Relaxed structures from a DFT study of these cases:
- an O vacancy near the interface of amorphous Al2O3 on amorphous SiO2
- an O vacancy with added 2 H near the interface of amorphous Al2O3 on amorphous SiO2

They can include metastable forms and reference structures, such as a clean host or a free molecule. Learned potentials proposed many of the starting structures, and made any amorphous part.

A periodic cell (Al52HO148Si35, net moment 1 μB), relaxed in HSE06:
236
Lattice="11 0 0 0 11 0 0 0 24.3453" pbc="T T T"
Al 2.369 8.417 0.046
Al 5.349 1.01 0.123
Al 2.494 2.915 0.145
O 2.869 6.344 0.207
Si 7.112 7.426 0.261
O 1.038 1.961 0.368
Si 8.88 5.16 0.418
O 4.17 8.719 0.353
O 4.072 2.171 0.508
Al 5.983 4.834 0.593
O 2.355 10.297 0.597
Al 0.853 0.224 0.754
Al 10.507 2.813 0.849
O 7.631 4.362 1.146
O 9.45 1.529 1.19
O 6.051 6.556 1.185
Al 9.836 7.765 1.233
O 8.079 8.312 1.259
O 9.542 6.04 1.644
Al 3.813 10.031 1.599
O 5.126 0.201 1.73
O 1.853 8 1.695
O 2.628 3.7 1.771
Al 2.378 6.323 1.94
O 5.424 4.117 2.08
Al 4.163 2.955 2.181
O 10.912 3.55 2.398
O 0.609 10.867 2.503
Al 8.498 1.272 2.568
O 10.506 8.535 2.598
Al 7.402 9.102 2.84
O 7.483 10.845 2.78
Al 5.425 6.781 2.925
Al 1.246 9.195 2.87
Al 7.12 4.118 3
Al 10.311 5.148 2.993
O 1.183 5.537 2.95
O 5.8 8.464 2.966
O 7.076 2.278 3.091
Al 1.508 3.691 3.199
O 3.679 6.439 3.186
O 3.059 9.88 3.173
Al 5.917 0.869 3.255
O 4.407 1.995 3.628
O 8.749 4.387 3.688
Al 0.311 0.881 3.913
O 1.641 2.006 3.901
O 6.357 5.616 3.928
O 9.593 1.368 3.965
O 8.383 8.406 4.095
O 10.153 6.275 4.318
Al 10.186 8.003 4.333
O 2.761 4.071 4.432
O 0.97 8.551 4.507
Al 3.86 10.286 4.678
O 5.541 10.843 4.676
Al 3.03 5.754 4.78
Al 3.15 2.342 4.986
Al 9.125 5.201 5.344
Al 9.408 2.4 5.393
O 10.86 3.362 5.39
O 0.237 10.9 5.441
O 2.988 0.538 5.586
O 3.565 8.799 5.602
O 4.404 5.707 5.819
Al 6.215 5.947 5.761
Al 7.881 8.222 5.807
O 7.991 6.398 5.997
Al 1.878 8.33 5.953
O 8.373 3.661 6.06
O 1.998 6.592 6.123
O 7.961 10.05 6.109
Al 6.489 0.037 6.226
O 6.098 7.734 6.179
O 9.83 8.358 6.182
Al 9.68 10.447 6.415
Al 1.589 0.154 6.568
O 6.562 1.674 6.602
O 9.505 1.256 6.716
O 3.525 2.961 6.685
O 10.293 5.503 6.724
Al 4.713 8.529 6.898
Al 10.977 3.951 7.011
O 6.097 4.597 7.013
Al 7.109 3.174 7.148
Al 4.339 4.55 7.266
O 1.695 9.521 7.312
O 5.577 10.006 7.259
Al 9.819 6.926 7.623
O 1.262 1.456 7.689
O 1.548 4.239 7.67
Al 1.85 5.949 7.847
Al 2.512 2.811 8.239
O 10.065 10.512 8.169
Al 10.503 1.339 8.313
O 3.553 5.879 8.329
O 10.128 3.129 8.359
O 0.471 6.964 8.466
O 8.742 8.131 8.504
O 3.961 8.765 8.521
O 8.711 5.714 8.743
O 7.362 3.307 8.947
O 4.258 3.626 8.973
Al 2.368 9.374 9.027
Al 5.666 9.616 9.003
Al 8.88 9.725 9.21
Al 8.976 4.065 9.327
H 0.365 9.584 9.319
O 7.28 10.398 9.318
Al 7.727 7.008 9.397
O 6.204 7.925 9.62
O 5.03 0.126 9.726
Al 5.838 3.654 9.83
O 1.938 2.717 9.93
O 2.423 10.851 9.989
Al 3.732 5.332 10.119
O 10.825 1.041 10.153
O 1.772 5.436 10.152
Al 0.698 6.864 10.248
O 1.941 8.157 10.334
O 5.635 5.296 10.378
Al 6.643 0.651 10.514
Al 1.576 1.236 10.809
O 9.498 9.882 10.808
O 8.277 1.23 10.891
O 9.758 4.163 10.877
O 5.917 2.414 11.105
O 7.789 6.763 11.127
Al 4.008 10.817 11.118
Si 9.637 0.429 11.175
O 4.025 6.839 11.15
Al 5.87 6.968 11.224
O 10.335 7.26 11.181
Al 1.541 3.952 11.267
Si 2.962 7.959 11.648
O 3.335 4.141 11.684
O 3.711 9.306 11.886
O 5.802 10.922 11.943
O 3.074 0.966 12.081
Si 9.065 7.081 12.136
O 0.939 2.368 12.176
O 7.585 3.986 12.246
Si 9.166 4.294 12.377
Si 6.434 2.961 12.602
O 0.921 4.965 12.579
O 10.175 0.63 12.683
O 2.031 7.374 12.809
O 6.032 7.76 12.787
O 9.261 5.755 13.032
O 8.595 8.25 13.143
Si 10.78 2.008 13.291
O 5.31 3.858 13.34
Si 3.707 4.014 13.283
O 9.736 3.203 13.389
Si 6.095 0.242 13.5
O 6.857 1.687 13.507
Si 1.651 5.974 13.57
Si 3.244 1.094 13.71
Si 7.097 8.412 13.793
O 3.116 2.678 14.004
O 3.07 5.288 14.053
O 6.905 10.015 14.111
O 4.66 0.494 14.194
O 2.14 0.2 14.46
O 0.152 1.732 14.826
O 0.678 6.388 14.767
O 7.041 7.726 15.254
Si 1.058 0.639 15.582
O 0.241 10.388 16.137
Si 10.984 6.528 16.196
O 9.8 5.448 16.44
O 10.354 8.004 16.416
O 1.82 1.339 16.794
Si 6.861 7.843 16.846
O 5.396 7.289 17.247
Si 10.689 9.349 17.242
O 1.138 6.298 17.289
O 7.084 9.419 17.293
O 8.15 1.19 17.582
O 7.794 6.732 17.56
O 1.702 3.761 17.674
Si 8.837 5.526 17.748
O 8.191 4.02 17.934
O 3.208 8.325 17.921
O 9.439 9.98 18.024
Si 1.866 2.233 18.111
Si 7.959 10.591 18.053
Si 1.855 5.252 18.26
O 3.413 5.694 18.282
Si 4.216 7.112 18.299
O 0.718 9.001 18.421
Si 8.009 2.525 18.564
O 3.298 2.012 18.832
O 9.74 6.063 18.989
Si 2.205 9 18.983
O 0.749 1.716 19.187
O 6.525 2.293 19.205
O 2.628 10.515 19.235
O 7.281 10.774 19.525
O 1.106 5.246 19.705
O 9.055 2.435 19.822
Si 3.328 0.792 19.896
O 4.713 7.262 19.851
Si 6.333 0.957 20.122
O 4.831 0.413 20.197
Si 10.662 5.738 20.279
O 2.337 8.127 20.342
Si 0.799 1.398 20.79
O 9.717 4.698 21.066
Si 3.659 7.524 21.061
O 2.384 1.225 21.165
Si 9.579 3.127 21.203
O 10.966 0.116 21.277
O 10.976 6.828 21.394
O 6.628 1.334 21.634
O 0.078 2.615 21.557
O 3.363 6.204 21.928
O 4.302 8.629 22.049
O 9.921 8.978 22.11
O 8.57 2.817 22.418
Si 10.103 10.515 22.525
Si -0.001 7.873 22.61
O 8.666 0.215 22.715
Si 7.71 1.503 22.8
O 1.509 8.351 22.925
O 2.487 4.075 23.255
Si 3.42 5.374 23.31
Si 5.039 9.159 23.348
O 5.101 10.729 23.369
O 6.454 8.382 23.527
O 4.95 4.923 23.608
O 7.982 6.239 23.891
O 10.829 10.526 23.947
O 10.466 7.377 24.052
O 6.878 1.726 24.161
O 9.977 4.17 24.227

A periodic cell (Al52HO148Si35, net moment 1 μB), relaxed in HSE06:
236
Lattice="11 0 0 0 11 0 0 0 24.3453" pbc="T T T"
Al 5.353 0.997 0.124
Al 2.496 2.899 0.137
Al 2.368 8.416 0.05
O 2.864 6.336 0.203
Si 7.122 7.418 0.263
O 1.038 1.949 0.372
Si 8.883 5.149 0.421
O 4.172 8.71 0.355
O 4.075 2.157 0.506
Al 5.983 4.825 0.593
O 2.36 10.293 0.602
Al 0.855 0.212 0.767
Al 10.507 2.801 0.853
O 7.631 4.353 1.146
O 9.452 1.517 1.201
O 6.06 6.547 1.185
Al 9.847 7.755 1.243
O 8.09 8.304 1.262
O 9.546 6.03 1.645
Al 3.816 10.017 1.605
O 5.13 0.186 1.729
O 1.862 7.997 1.703
O 2.63 3.69 1.757
Al 2.38 6.317 1.934
O 5.424 4.108 2.08
Al 4.162 2.945 2.179
O 10.91 3.541 2.402
O 0.608 10.851 2.515
Al 8.495 1.264 2.577
O 10.524 8.511 2.616
Al 7.408 9.09 2.842
O 7.482 10.834 2.788
O 1.189 5.526 2.946
Al 5.43 6.772 2.922
Al 1.254 9.181 2.896
Al 7.118 4.107 3
Al 10.314 5.141 2.995
O 5.805 8.453 2.966
O 7.071 2.267 3.091
Al 1.514 3.678 3.182
O 3.685 6.429 3.176
O 3.064 9.866 3.181
Al 5.914 0.855 3.254
O 4.404 1.975 3.622
O 8.746 4.384 3.684
Al 0.303 0.876 3.919
O 1.641 1.994 3.886
O 6.353 5.606 3.932
O 9.584 1.359 3.975
O 8.391 8.388 4.091
O 10.158 6.26 4.325
O 2.78 4.05 4.404
Al 10.2 7.988 4.35
O 0.978 8.562 4.547
Al 3.849 10.286 4.686
O 5.535 10.832 4.682
Al 3.026 5.734 4.758
Al 3.141 2.328 4.976
Al 9.113 5.188 5.34
Al 9.408 2.371 5.419
O 10.873 3.307 5.419
O 0.224 10.909 5.454
O 2.975 0.535 5.591
O 3.561 8.812 5.639
O 4.39 5.701 5.822
Al 6.206 5.942 5.76
Al 7.888 8.216 5.799
O 7.986 6.389 6.004
O 1.947 6.537 6.045
Al 1.884 8.301 6.006
O 8.371 3.646 6.056
O 7.974 10.044 6.094
Al 6.51 0.042 6.212
O 6.098 7.734 6.172
O 9.82 8.335 6.191
Al 9.685 10.435 6.443
Al 1.573 0.164 6.578
O 6.555 1.677 6.587
O 9.479 1.237 6.75
O 3.503 2.954 6.675
O 10.271 5.47 6.723
Al 4.747 8.566 6.897
Al 10.97 3.928 7.027
O 6.093 4.585 7.005
Al 7.111 3.167 7.152
Al 4.338 4.513 7.243
O 1.674 9.544 7.349
O 5.63 10.016 7.275
Al 9.78 6.896 7.614
O 1.254 1.467 7.699
O 1.536 4.247 7.685
Al 1.823 5.969 7.801
H 2.931 7.485 8.003
Al 2.499 2.816 8.246
O 10.114 10.485 8.183
Al 10.499 1.318 8.333
O 3.546 5.818 8.339
O 10.116 3.114 8.377
O 0.412 6.929 8.461
O 8.744 8.124 8.52
O 4.021 8.824 8.549
O 8.682 5.699 8.746
O 7.349 3.298 8.954
O 4.252 3.595 8.963
Al 2.402 9.398 9.01
Al 5.736 9.636 9.019
Al 8.939 9.711 9.232
Al 8.966 4.055 9.339
Al 7.732 7.008 9.417
O 7.333 10.403 9.35
O 6.212 7.926 9.626
O 5.064 0.137 9.728
Al 5.821 3.647 9.834
O 1.923 2.734 9.94
O 2.42 10.87 9.967
O 10.826 1.039 10.173
Al 3.7 5.321 10.154
O 1.757 5.458 10.187
Al 0.666 6.871 10.23
O 1.875 8.216 10.3
O 5.597 5.286 10.399
Al 6.667 0.659 10.539
Al 1.572 1.246 10.813
O 9.532 9.873 10.836
O 8.292 1.228 10.941
O 9.751 4.165 10.889
O 5.917 2.416 11.117
O 7.766 6.742 11.143
O 3.991 6.873 11.106
Al 4.015 10.834 11.105
Si 9.652 0.418 11.205
Al 5.845 6.971 11.22
O 10.307 7.249 11.177
Al 1.512 3.96 11.28
Si 2.917 7.984 11.608
O 3.317 4.149 11.689
O 3.678 9.322 11.858
O 5.796 10.925 11.952
O 3.074 0.977 12.071
Si 9.046 7.073 12.145
O 0.935 2.37 12.189
O 7.579 3.989 12.262
Si 9.161 4.292 12.39
Si 6.425 2.967 12.616
O 0.9 4.951 12.608
O 10.193 0.62 12.712
O 1.994 7.374 12.763
O 6.003 7.767 12.782
O 9.256 5.753 13.047
O 8.569 8.247 13.142
Si 10.78 2.01 13.309
O 5.298 3.869 13.343
Si 3.696 4.027 13.287
O 9.725 3.195 13.398
Si 6.08 0.246 13.511
O 6.839 1.693 13.524
Si 1.637 5.987 13.563
Si 3.231 1.104 13.703
Si 7.072 8.411 13.791
O 3.106 2.688 14.004
O 3.065 5.312 14.044
O 6.884 10.014 14.12
O 4.641 0.498 14.195
O 2.121 0.211 14.446
O 0.151 1.75 14.849
O 0.682 6.422 14.766
O 7.019 7.72 15.25
Si 1.056 0.644 15.587
O 0.241 10.391 16.142
Si 10.985 6.536 16.198
O 9.803 5.45 16.436
O 10.351 8.008 16.426
O 1.834 1.331 16.798
Si 6.857 7.839 16.844
Si 10.689 9.353 17.248
O 1.139 6.294 17.286
O 5.395 7.286 17.252
O 7.088 9.415 17.288
O 8.147 1.188 17.579
O 7.794 6.729 17.552
O 1.699 3.755 17.676
Si 8.839 5.524 17.745
O 8.194 4.018 17.93
O 3.205 8.32 17.924
O 9.44 9.984 18.03
Si 1.869 2.228 18.115
Si 7.958 10.59 18.051
Si 1.853 5.247 18.26
O 3.412 5.688 18.281
Si 4.213 7.107 18.301
O 0.719 9.004 18.426
Si 8.009 2.523 18.562
O 3.3 2.012 18.839
O 9.739 6.063 18.988
Si 2.207 8.999 18.987
O 0.752 1.705 19.188
O 6.526 2.292 19.207
O 2.633 10.512 19.239
O 7.277 10.77 19.521
O 1.103 5.245 19.704
O 9.056 2.432 19.82
Si 3.329 0.79 19.902
O 4.711 7.254 19.852
Si 6.335 0.955 20.122
O 4.832 0.413 20.203
Si 10.659 5.737 20.279
O 2.337 8.124 20.346
Si 0.8 1.392 20.793
O 9.715 4.694 21.064
Si 3.658 7.516 21.064
O 2.385 1.222 21.17
Si 9.579 3.124 21.201
O 10.971 0.11 21.288
O 10.975 6.823 21.398
O 6.634 1.327 21.634
O 0.078 2.612 21.554
O 3.36 6.194 21.926
O 4.307 8.616 22.052
O 9.922 8.972 22.118
O 8.57 2.813 22.417
Si 10.107 10.509 22.534
Si 0.003 7.868 22.615
O 8.672 0.213 22.722
Si 7.713 1.498 22.802
O 1.513 8.349 22.926
O 2.49 4.062 23.25
Si 3.417 5.364 23.308
Si 5.043 9.148 23.351
O 5.107 10.718 23.367
O 6.46 8.374 23.532
O 4.949 4.917 23.609
O 7.992 6.232 23.892
O 10.831 10.515 23.958
O 10.477 7.373 24.061
O 6.879 1.719 24.162
O 9.978 4.158 24.23

A periodic cell (Al52HO148Si35, charge -1), relaxed in HSE06:
236
Lattice="11 0 0 0 11 0 0 0 24.3453" pbc="T T T"
Al 5.349 0.985 0.136
Al 2.505 2.89 0.12
Al 2.371 8.444 0.062
O 2.849 6.338 0.186
Si 7.15 7.432 0.267
O 1.042 1.943 0.359
Si 8.889 5.153 0.415
O 4.182 8.703 0.355
O 4.083 2.157 0.505
Al 5.981 4.837 0.585
O 2.392 10.303 0.605
Al 0.879 0.206 0.78
Al 10.509 2.799 0.844
O 7.629 4.357 1.119
O 9.442 1.522 1.184
O 6.079 6.556 1.17
Al 9.868 7.755 1.28
O 8.114 8.312 1.272
O 9.554 6.027 1.638
Al 3.832 9.992 1.64
O 5.138 0.167 1.727
O 2.625 3.697 1.716
O 1.873 8.018 1.713
Al 2.377 6.328 1.919
O 5.42 4.12 2.065
Al 4.152 2.968 2.187
O 10.91 3.539 2.387
O 0.62 10.845 2.519
Al 8.489 1.28 2.57
O 10.548 8.499 2.656
O 7.488 10.842 2.788
O 1.185 5.524 2.91
Al 5.437 6.778 2.909
O 5.811 8.462 2.938
Al 7.418 9.1 2.858
Al 7.113 4.113 2.995
Al 10.316 5.139 2.995
Al 1.268 9.172 2.963
O 7.058 2.275 3.068
O 3.697 6.431 3.132
Al 1.522 3.683 3.151
O 3.072 9.853 3.209
Al 5.907 0.855 3.257
O 4.412 1.968 3.6
O 8.745 4.387 3.657
Al 0.294 0.896 3.905
O 1.636 2.01 3.866
O 6.355 5.612 3.913
O 9.582 1.397 3.957
O 8.396 8.396 4.102
O 2.848 4.037 4.309
O 10.152 6.258 4.317
Al 10.22 7.985 4.4
O 0.983 8.588 4.624
Al 3.038 5.723 4.716
Al 3.843 10.268 4.733
O 5.53 10.822 4.677
Al 3.155 2.341 4.958
Al 9.095 5.187 5.328
Al 9.417 2.387 5.423
O 10.878 3.326 5.432
O 0.199 10.962 5.439
O 2.978 0.57 5.569
O 3.562 8.806 5.683
O 4.396 5.702 5.787
Al 6.197 5.949 5.759
Al 7.88 8.217 5.814
O 1.901 6.451 5.883
O 8.333 3.639 6.014
O 7.965 6.388 5.97
Al 1.897 8.258 6.125
O 7.97 10.052 6.091
Al 6.497 0.035 6.215
O 6.091 7.731 6.208
O 9.801 8.329 6.214
Al 9.678 10.453 6.446
Al 1.56 0.247 6.552
O 6.522 1.676 6.571
O 3.48 2.995 6.651
O 10.215 5.465 6.712
O 9.453 1.255 6.75
Al 10.998 3.971 7.04
O 6.084 4.589 7
Al 4.723 8.536 6.962
Al 7.089 3.163 7.135
Al 4.328 4.543 7.245
O 1.65 9.701 7.343
O 5.622 10.01 7.274
Al 9.755 6.867 7.646
O 1.224 1.551 7.673
O 1.548 4.331 7.706
Al 1.891 6.093 7.711
H 2.34 7.716 7.697
Al 2.487 2.876 8.241
O 10.079 10.51 8.187
Al 10.483 1.345 8.325
O 3.58 5.833 8.316
O 10.104 3.141 8.37
O 0.341 6.824 8.501
O 8.73 8.12 8.534
O 4.056 8.846 8.614
O 8.621 5.693 8.737
O 7.328 3.276 8.945
O 4.247 3.577 8.96
Al 2.397 9.353 8.952
Al 5.703 9.655 9.027
Al 8.916 9.715 9.228
Al 8.936 4.057 9.327
Al 7.713 7.012 9.433
O 7.314 10.411 9.353
O 5.056 0.175 9.737
O 6.217 7.942 9.668
Al 5.803 3.634 9.836
O 1.927 2.73 9.94
O 2.402 10.831 9.969
Al 3.706 5.347 10.103
O 10.814 1.047 10.165
Al 0.671 6.827 10.229
O 1.799 5.447 10.257
O 1.87 8.187 10.286
O 5.607 5.28 10.393
Al 6.657 0.662 10.545
Al 1.568 1.228 10.783
O 9.518 9.872 10.832
O 8.285 1.23 10.95
O 9.695 4.169 10.888
O 5.922 2.421 11.141
O 4.002 6.866 11.113
Al 3.979 10.807 11.076
Si 9.645 0.417 11.196
O 7.779 6.732 11.16
Al 5.843 6.965 11.229
O 10.334 7.234 11.21
Al 1.565 3.943 11.3
Si 2.909 7.969 11.59
O 3.353 4.112 11.718
O 3.663 9.309 11.871
O 5.805 10.894 11.951
O 3.08 0.965 12.066
O 0.946 2.346 12.182
Si 9.061 7.06 12.155
O 7.562 3.996 12.33
Si 9.147 4.287 12.4
Si 6.422 2.951 12.643
O 0.916 4.903 12.645
O 10.191 0.609 12.706
O 2.007 7.348 12.765
O 6.009 7.739 12.806
O 9.267 5.744 13.067
O 8.581 8.235 13.156
Si 10.786 1.999 13.293
Si 3.701 3.999 13.312
O 9.731 3.182 13.392
O 5.3 3.829 13.408
Si 6.08 0.219 13.504
O 6.843 1.663 13.534
Si 1.655 5.965 13.566
Si 3.235 1.081 13.692
Si 7.082 8.394 13.797
O 3.097 2.659 14.024
O 3.075 5.29 14.071
O 6.88 9.992 14.136
O 4.642 0.474 14.195
O 2.127 0.186 14.446
O 0.153 1.738 14.838
O 0.703 6.413 14.777
O 7.043 7.705 15.264
Si 1.063 0.639 15.573
O 0.245 10.393 16.148
Si 0.001 6.532 16.199
O 10.363 8.004 16.433
O 9.817 5.451 16.454
O 1.837 1.331 16.788
Si 6.869 7.831 16.851
Si 10.699 9.352 17.248
O 1.144 6.296 17.305
O 5.406 7.272 17.259
O 7.092 9.408 17.299
O 8.16 1.185 17.585
O 7.805 6.728 17.576
O 1.691 3.753 17.686
Si 8.856 5.528 17.762
O 8.213 4.018 17.945
O 3.21 8.303 17.918
O 9.447 9.976 18.034
Si 1.87 2.221 18.106
Si 7.966 10.585 18.054
Si 1.856 5.243 18.271
O 3.418 5.676 18.29
Si 4.22 7.094 18.302
O 0.73 9.01 18.43
Si 8.025 2.521 18.568
O 3.303 2.014 18.833
O 9.75 6.066 19.01
Si 2.221 8.996 18.98
O 0.758 1.688 19.181
O 6.54 2.293 19.209
O 2.664 10.508 19.213
O 7.286 10.768 19.523
O 1.111 5.241 19.719
O 9.069 2.424 19.826
Si 3.34 0.788 19.89
O 4.716 7.251 19.852
Si 6.349 0.956 20.126
O 4.843 0.423 20.2
Si 10.67 5.732 20.302
O 2.351 8.135 20.346
Si 0.807 1.383 20.787
O 9.718 4.686 21.073
Si 3.668 7.518 21.068
O 2.391 1.204 21.159
Si 9.593 3.113 21.21
O 10.965 0.112 21.284
O 10.99 6.805 21.433
O 0.101 2.615 21.544
O 6.654 1.325 21.633
O 3.354 6.191 21.914
O 4.334 8.606 22.052
O 9.945 8.966 22.12
O 8.595 2.785 22.426
Si 10.12 10.502 22.543
Si 0.027 7.871 22.636
O 8.676 0.188 22.731
Si 7.723 1.479 22.815
O 1.538 8.363 22.92
O 2.504 4.051 23.226
Si 3.413 5.366 23.301
Si 5.056 9.148 23.359
O 5.112 10.72 23.356
O 6.482 8.393 23.541
O 4.95 4.934 23.596
O 8.024 6.255 23.882
O 10.859 10.521 23.955
O 10.516 7.406 24.093
O 6.879 1.702 24.163
O 9.983 4.161 24.218
